Relaxed crystal structures

ScTeSe (P-1), relaxed in r2SCAN:
{"group": "P-1", "cell": {"a": 4.103, "b": 5.566, "c": 7.444, "alpha": 70.77, "beta": 78.61, "gamma": 86.76}, "sites": [["Sc", "2i", 0.2255, 0.1857, 0.1728], ["Te", "2i", 0.3831, 0.7576, 0.5286], ["Se", "2i", 0.202, 0.7214, 0.0747]]}

YScTe2Se2 (P-1), relaxed in r2SCAN:
{"group": "P-1", "cell": {"a": 6.901, "b": 7.202, "c": 7.606, "alpha": 67.64, "beta": 98.28, "gamma": 106.46}, "sites": [["Sc", "2i", 0.0158, 0.1994, 0.1691], ["Y", "2i", 0.5203, 0.6948, 0.1789], ["Te", "2i", 0.8288, 0.582, 0.5297], ["Te", "2i", 0.3043, 0.0675, 0.5239], ["Se", "2i", 0.7533, 0.4682, 0.0743], ["Se", "2i", 0.2315, 0.9568, 0.0769]]}

YScTe3Se (P-1), relaxed in r2SCAN:
{"group": "P-1", "cell": {"a": 8.61, "b": 5.77, "c": 7.732, "alpha": 71.12, "beta": 77.21, "gamma": 87.08}, "sites": [["Sc", "2i", 0.1182, 0.1761, 0.1901], ["Y", "2i", 0.6012, 0.1658, 0.1771], ["Te", "2i", 0.0793, 0.7134, 0.0964], ["Se", "2i", 0.6121, 0.7201, 0.0684], ["Te", "2i", 0.1969, 0.7842, 0.5281], ["Te", "2i", 0.6961, 0.7402, 0.5295]]}

YScTe3Se (P-1), relaxed in r2SCAN:
{"group": "P-1", "cell": {"a": 7.065, "b": 7.379, "c": 7.754, "alpha": 67.11, "beta": 98.09, "gamma": 107.12}, "sites": [["Sc", "2i", 0.02, 0.2099, 0.1791], ["Y", "2i", 0.5244, 0.6729, 0.1866], ["Te", "2i", 0.8249, 0.5804, 0.5324], ["Te", "2i", 0.3013, 0.0747, 0.5296], ["Se", "2i", 0.7519, 0.4654, 0.0721], ["Te", "2i", 0.2286, 0.9463, 0.0947]]}

YScTe2Se2 (P21/c), relaxed in r2SCAN:
{"group": "P2_1/c", "cell": {"a": 6.909, "b": 14.075, "c": 7.185, "beta": 106.5}, "sites": [["Sc", "4e", 0.0329, 0.1648, 0.0664], ["Y", "4e", 0.5333, 0.1603, 0.5614], ["Se", "4e", 0.7889, 0.2134, 0.3134], ["Se", "4e", 0.2663, 0.2121, 0.8031], ["Te", "4e", 0.8277, 0.9852, 0.5933], ["Te", "4e", 0.3048, 0.9875, 0.0772]]}

YScTe2Se2 (P-1), relaxed in r2SCAN:
{"group": "P-1", "cell": {"a": 8.437, "b": 5.685, "c": 7.628, "alpha": 69.82, "beta": 77.64, "gamma": 86.83}, "sites": [["Sc", "2i", 0.1048, 0.2088, 0.17], ["Y", "2i", 0.6084, 0.1704, 0.1793], ["Se", "2i", 0.09, 0.718, 0.0776], ["Se", "2i", 0.6135, 0.7207, 0.0709], ["Te", "2i", 0.1933, 0.781, 0.5135], ["Te", "2i", 0.7033, 0.7367, 0.5318]]}

YScTe2Se2 (C2/c), relaxed in r2SCAN:
{"group": "C2/c", "cell": {"a": 6.938, "b": 14.061, "c": 7.209, "beta": 106.96}, "sites": [["Y", "4e", 0, 0.0984, 0.25], ["Sc", "4e", 0, 0.4253, 0.25], ["Te", "8f", 0.1891, 0.2296, 0.6624], ["Se", "8f", 0.2447, 0.4618, 0.0023]]}

ScTeSe (C2/m), relaxed in r2SCAN:
{"group": "C2/m", "cell": {"a": 6.786, "b": 13.582, "c": 4.136, "beta": 124.06}, "sites": [["Sc", "4g", 0, 0.1631, 0], ["Te", "4i", 0.2285, 0, 0.8338], ["Se", "4h", 0, 0.2856, 0.5]]}

LuScTe2Se2 (C2/c), relaxed in r2SCAN:
{"group": "C2/c", "cell": {"a": 6.86, "b": 13.82, "c": 7.219, "beta": 107.08}, "sites": [["Lu", "4e", 0, 0.0939, 0.25], ["Sc", "4e", 0, 0.4197, 0.25], ["Te", "8f", 0.1865, 0.2384, 0.6644], ["Se", "8f", 0.2467, 0.4631, 0.0004]]}

YScTe2SeS (P-1), relaxed in r2SCAN:
{"group": "P-1", "cell": {"a": 6.849, "b": 7.117, "c": 7.753, "alpha": 97.59, "beta": 64.04, "gamma": 106.58}, "sites": [["Y", "2i", 0.9052, 0.2595, 0.1899], ["Sc", "2i", 0.5696, 0.2618, 0.855], ["Te", "2i", 0.9594, 0.6641, 0.4572], ["Te", "2i", 0.5789, 0.8337, 0.4643], ["Se", "2i", 0.7812, -0.0006, 0.922], ["S", "2i", 0.2882, 0.4961, 0.9341]]}

YScTe2Se2 (P21/c), relaxed in r2SCAN:
{"group": "P2_1/n", "cell": {"a": 4.216, "b": 28.11, "c": 5.684, "beta": 92.76}, "sites": [["Sc", "4e", 0.7234, 0.0418, 0.2804], ["Se", "4e", 0.7715, 0.0163, 0.7544], ["Te", "4e", 0.2307, 0.1142, 0.4641], ["Te", "4e", 0.429, 0.1262, 0.0057], ["Y", "4e", 0.9222, 0.2044, 0.204], ["Se", "4e", 0.9131, 0.2293, 0.7028]]}

YScTe2Se2 (P21), relaxed in r2SCAN:
{"group": "P2_1", "cell": {"a": 4.219, "b": 14.115, "c": 5.661, "beta": 92.24}, "sites": [["Sc", "2a", 0.6431, 0.083, 0.286], ["Se", "2a", 0.668, 0.0384, 0.7779], ["Te", "2a", 0.1407, 0.2264, 0.4774], ["Te", "2a", 0.3473, 0.2548, 0.0222], ["Y", "2a", 0.8397, 0.4082, 0.2268], ["Se", "2a", 0.8432, 0.4643, 0.7246]]}
